Relaxed structures: P42/mnm FeF2(110) on P41212 SiO2(100)

3 cells of FeF2(110) on 2 of SiO2(100), with [1-10] along [001]; the film is strained by +5.0% and −0.8% in the plane and −0.3% along its normal. The learned potential PET-MAD placed the film on the substrate, for up to three pairs of terminations. DFT then relaxed up to 6 Å on each side of the interface, with the rest of the substrate held and the rest of the film rigid, and the same atoms of each slab alone.

The strained slab of P42/mnm FeF2(110) alone (84 F and 42 Fe atoms), relaxed in r2SCAN+rVV10:
126
Lattice="0 6.8552 0 -9.9073 0 0 0 0 35.84" pbc="T T F"
F -5.117 0.901 6.89
F -1.996 1.063 6.95
F -8.515 0.682 7.221
Fe -6.771 1.238 7.919
F -6.676 3.192 7.979
Fe -3.647 1.02 8.12
Fe -0.497 1.215 8.105
F -3.672 3.13 8.134
F -0.582 3.237 8.085
F -3.659 5.679 8.153
Fe -5.245 4.448 8.298
Fe -2.055 4.423 8.29
F -6.74 5.938 8.274
F -0.594 5.908 8.27
Fe -8.614 5.77 8.662
F -5.356 1.145 9.505
F -9.004 0.866 9.603
F -2.184 1.095 9.555
F -8.744 4.551 10.223
F -5.443 4.5 10.291
F -2.15 4.515 10.295
Fe -8.779 1.08 11.546
Fe -5.451 1.071 11.482
Fe -2.165 1.058 11.519
F -7.135 2.446 11.478
F -0.498 2.461 11.524
Fe -7.101 4.487 11.533
Fe -3.799 4.493 11.547
Fe -0.502 4.492 11.536
F -7.114 6.541 11.485
F -3.813 6.539 11.537
F -3.805 2.454 11.555
F -0.524 6.522 11.597
F -8.759 4.49 12.809
F -5.456 4.49 12.809
F -2.154 4.49 12.809
F -8.758 1.062 13.491
F -5.456 1.062 13.491
F -2.154 1.062 13.491
Fe -7.107 1.062 14.778
Fe -3.805 1.062 14.778
Fe -0.502 1.062 14.778
F -7.107 3.118 14.779
F -3.805 3.118 14.779
F -0.502 3.118 14.779
Fe -8.758 4.49 14.778
Fe -5.456 4.49 14.778
Fe -2.154 4.49 14.778
F -7.107 5.862 14.778
F -3.805 5.862 14.778
F -0.502 5.862 14.778
F -8.759 1.063 16.065
F -5.456 1.063 16.065
F -2.154 1.063 16.065
F -8.758 4.489 16.747
F -5.456 4.489 16.747
F -2.154 4.489 16.747
Fe -8.758 1.062 18.034
Fe -5.456 1.062 18.034
Fe -2.154 1.062 18.034
F -7.107 2.434 18.034
F -3.805 2.434 18.034
F -0.502 2.434 18.034
Fe -7.107 4.49 18.035
Fe -3.805 4.49 18.035
Fe -0.502 4.49 18.035
F -7.107 6.546 18.035
F -3.805 6.546 18.035
F -0.502 6.546 18.035
F -8.759 4.49 19.322
F -5.456 4.49 19.322
F -2.154 4.49 19.322
F -8.758 1.062 20.004
F -5.456 1.062 20.004
F -2.154 1.062 20.004
Fe -7.107 1.062 21.291
Fe -3.805 1.062 21.291
Fe -0.502 1.062 21.291
F -7.107 3.118 21.292
F -3.805 3.118 21.292
F -0.502 3.118 21.292
Fe -8.758 4.49 21.291
Fe -5.456 4.49 21.291
Fe -2.154 4.49 21.291
F -7.107 5.862 21.291
F -3.805 5.862 21.291
F -0.502 5.862 21.291
F -8.759 1.063 22.578
F -5.456 1.063 22.578
F -2.154 1.063 22.578
F -8.758 4.489 23.26
F -5.456 4.489 23.26
F -2.154 4.489 23.26
F -7.11 2.424 24.519
F -3.808 2.424 24.519
F -0.505 2.424 24.519
Fe -7.105 4.487 24.487
Fe -3.803 4.487 24.487
Fe -0.5 4.487 24.487
F -7.11 6.552 24.525
F -3.808 6.552 24.525
F -0.505 6.552 24.525
Fe -8.763 1.06 24.558
Fe -5.46 1.06 24.558
Fe -2.158 1.06 24.558
F -8.755 4.492 25.752
F -5.452 4.492 25.752
F -2.15 4.492 25.752
F -8.762 1.063 26.507
F -5.46 1.063 26.507
F -2.157 1.063 26.507
Fe -8.748 4.492 27.699
Fe -5.445 4.492 27.699
Fe -2.143 4.492 27.699
Fe -7.092 1.063 27.912
Fe -3.789 1.063 27.912
Fe -0.487 1.063 27.912
F -7.096 3.253 27.89
F -3.793 3.253 27.89
F -0.491 3.253 27.89
F -7.098 5.731 27.882
F -3.796 5.731 27.882
F -0.493 5.731 27.882
F -8.74 1.062 28.969
F -5.437 1.062 28.969
F -2.135 1.062 28.969

The interface (84 F, 42 Fe, 64 O and 32 Si atoms), relaxed in r2SCAN+rVV10:
222
Lattice="0 6.8552 0 -9.9073 0 0 0 0 57.6" pbc="T T F"
O -6.232 0.324 7.293
O -1.278 0.324 7.293
Si -5.951 0.175 8.77
Si -0.997 0.175 8.77
O -9.335 6.581 9.24
O -4.381 6.581 9.24
O -6.78 5.717 9.553
O -1.826 5.717 9.553
O -6.258 1.395 9.84
O -1.304 1.395 9.84
Si -8.303 5.606 9.845
Si -3.35 5.606 9.845
O -8.747 4.533 10.893
O -3.793 4.533 10.893
Si -6.527 1.703 11.378
Si -1.573 1.703 11.378
O -8.092 2.079 11.613
O -3.138 2.079 11.613
O -5.633 2.967 11.858
O -0.68 2.967 11.858
Si -9.031 3.332 11.969
Si -4.078 3.332 11.969
O -6.164 0.414 12.292
O -1.21 0.414 12.292
O -8.733 3.877 13.443
O -3.779 3.877 13.443
Si -5.918 0 13.839
Si -0.964 0 13.839
O -9.338 6.405 14.049
O -4.385 6.405 14.049
O -6.862 5.591 14.177
O -1.908 5.591 14.177
Si -8.395 5.141 14.387
Si -3.441 5.141 14.387
O -6.256 1.264 14.782
O -1.303 1.264 14.782
O -8.605 4.691 15.92
O -3.651 4.691 15.92
Si -6.466 1.714 16.315
Si -1.513 1.714 16.315
O -7.999 2.164 16.526
O -3.046 2.164 16.526
O -5.523 2.978 16.654
O -0.569 2.978 16.654
Si -8.943 3.428 16.864
Si -3.989 3.428 16.864
O -6.128 0.45 17.259
O -1.174 0.45 17.259
O -8.733 3.877 18.397
O -3.779 3.877 18.397
Si -5.918 0 18.792
Si -0.964 0 18.792
O -9.338 6.405 19.002
O -4.385 6.405 19.002
O -6.862 5.591 19.13
O -1.908 5.591 19.13
Si -8.395 5.141 19.341
Si -3.441 5.141 19.341
O -6.256 1.264 19.736
O -1.303 1.264 19.736
O -8.605 4.691 20.874
O -3.651 4.691 20.874
Si -6.466 1.714 21.269
Si -1.513 1.714 21.269
O -7.999 2.164 21.479
O -3.046 2.164 21.479
O -5.523 2.978 21.607
O -0.569 2.978 21.607
Si -8.943 3.428 21.817
Si -3.989 3.428 21.817
O -6.134 0.453 22.213
O -1.15 0.457 22.207
O -8.716 3.884 23.349
O -3.773 3.822 23.36
Si -5.839 6.813 23.715
Si -0.924 6.796 23.714
O -4.289 6.378 23.803
O -9.276 6.426 23.923
O -1.816 5.473 23.956
O -6.797 5.564 24.07
Si -3.368 5.122 24.219
Si -8.347 5.148 24.288
O -1.389 1.101 24.733
O -6.081 1.175 24.741
O -8.575 4.734 25.824
O -3.581 4.782 25.771
Si -6.442 1.829 26.153
Si -1.57 1.785 26.168
O -7.998 2.18 26.207
O -0.562 3.005 26.337
O -3.084 2.249 26.403
O -5.535 3.12 26.434
Si -8.938 3.422 26.71
Si -3.999 3.557 26.735
F -6.141 0.734 27.296
F -1.278 0.652 27.273
O -3.851 4.055 28.241
O -8.762 3.649 28.257
F -8.758 0.118 28.578
F -1.277 2.604 29.224
F -6.431 2.635 29.322
Fe -7.133 0.893 29.525
Fe -0.489 0.898 29.486
Fe -8.763 5.002 29.501
Fe -2.393 4.277 29.632
F -6.771 5.705 29.604
F -0.859 5.688 29.585
Fe -5.253 4.275 29.665
F -3.8 5.908 29.968
Fe -3.79 0.903 30.281
F -3.813 2.767 30.373
F -8.775 1.005 30.939
F -5.627 0.818 31.033
F -1.951 0.834 31.03
F -8.761 4.627 31.527
F -2.127 4.396 31.632
F -5.483 4.413 31.651
Fe -8.761 1.055 32.926
F -7.132 2.444 32.904
F -0.48 2.446 32.908
Fe -3.802 4.434 32.922
Fe -7.13 4.485 32.9
Fe -0.486 4.485 32.893
F -3.8 6.487 32.919
Fe -5.489 1.026 32.981
Fe -2.119 1.03 32.981
F -3.804 2.381 33.029
F -7.136 6.511 32.989
F -0.479 6.508 32.993
F -8.759 4.472 34.231
F -5.457 4.472 34.231
F -2.155 4.472 34.231
F -8.759 1.044 34.913
F -5.457 1.044 34.913
F -2.154 1.044 34.913
Fe -7.108 1.044 36.2
Fe -3.806 1.044 36.2
Fe -0.503 1.044 36.2
F -7.108 3.1 36.201
F -3.806 3.1 36.201
F -0.503 3.1 36.201
Fe -8.759 4.472 36.2
Fe -5.457 4.472 36.2
Fe -2.155 4.472 36.2
F -7.108 5.844 36.2
F -3.806 5.844 36.2
F -0.503 5.844 36.2
F -8.759 1.045 37.487
F -5.457 1.045 37.487
F -2.155 1.045 37.487
F -8.759 4.471 38.169
F -5.457 4.471 38.169
F -2.154 4.471 38.169
Fe -8.759 1.044 39.456
Fe -5.457 1.044 39.456
Fe -2.155 1.044 39.456
F -7.108 2.416 39.456
F -3.806 2.416 39.456
F -0.503 2.416 39.456
Fe -7.108 4.472 39.457
Fe -3.806 4.472 39.457
Fe -0.503 4.472 39.457
F -7.108 6.528 39.457
F -3.806 6.528 39.457
F -0.503 6.528 39.457
F -8.759 4.472 40.744
F -5.457 4.472 40.744
F -2.155 4.472 40.744
F -8.759 1.044 41.426
F -5.457 1.044 41.426
F -2.154 1.044 41.426
Fe -7.108 1.044 42.713
Fe -3.806 1.044 42.713
Fe -0.503 1.044 42.713
F -7.108 3.1 42.714
F -3.806 3.1 42.714
F -0.503 3.1 42.714
Fe -8.759 4.472 42.713
Fe -5.457 4.472 42.713
Fe -2.155 4.472 42.713
F -7.108 5.844 42.713
F -3.806 5.844 42.713
F -0.503 5.844 42.713
F -8.759 1.045 44
F -5.457 1.045 44
F -2.155 1.045 44
F -8.759 4.471 44.682
F -5.457 4.471 44.682
F -2.154 4.471 44.682
F -7.111 2.406 45.941
F -3.809 2.406 45.941
F -0.506 2.406 45.941
Fe -7.106 4.469 45.909
Fe -3.804 4.469 45.909
Fe -0.501 4.469 45.909
F -7.111 6.534 45.947
F -3.809 6.534 45.947
F -0.506 6.534 45.947
Fe -8.763 1.042 45.98
Fe -5.461 1.042 45.98
Fe -2.159 1.042 45.98
F -8.756 4.474 47.174
F -5.453 4.474 47.174
F -2.151 4.474 47.174
F -8.763 1.045 47.928
F -5.46 1.045 47.928
F -2.158 1.045 47.928
Fe -8.748 4.474 49.121
Fe -5.446 4.474 49.121
Fe -2.143 4.474 49.121
Fe -7.092 1.045 49.334
Fe -3.79 1.045 49.334
Fe -0.487 1.045 49.334
F -7.097 3.235 49.312
F -3.794 3.235 49.312
F -0.492 3.235 49.312
F -7.099 5.713 49.304
F -3.797 5.713 49.304
F -0.494 5.713 49.304
F -8.741 1.044 50.391
F -5.438 1.044 50.391
F -2.136 1.044 50.391
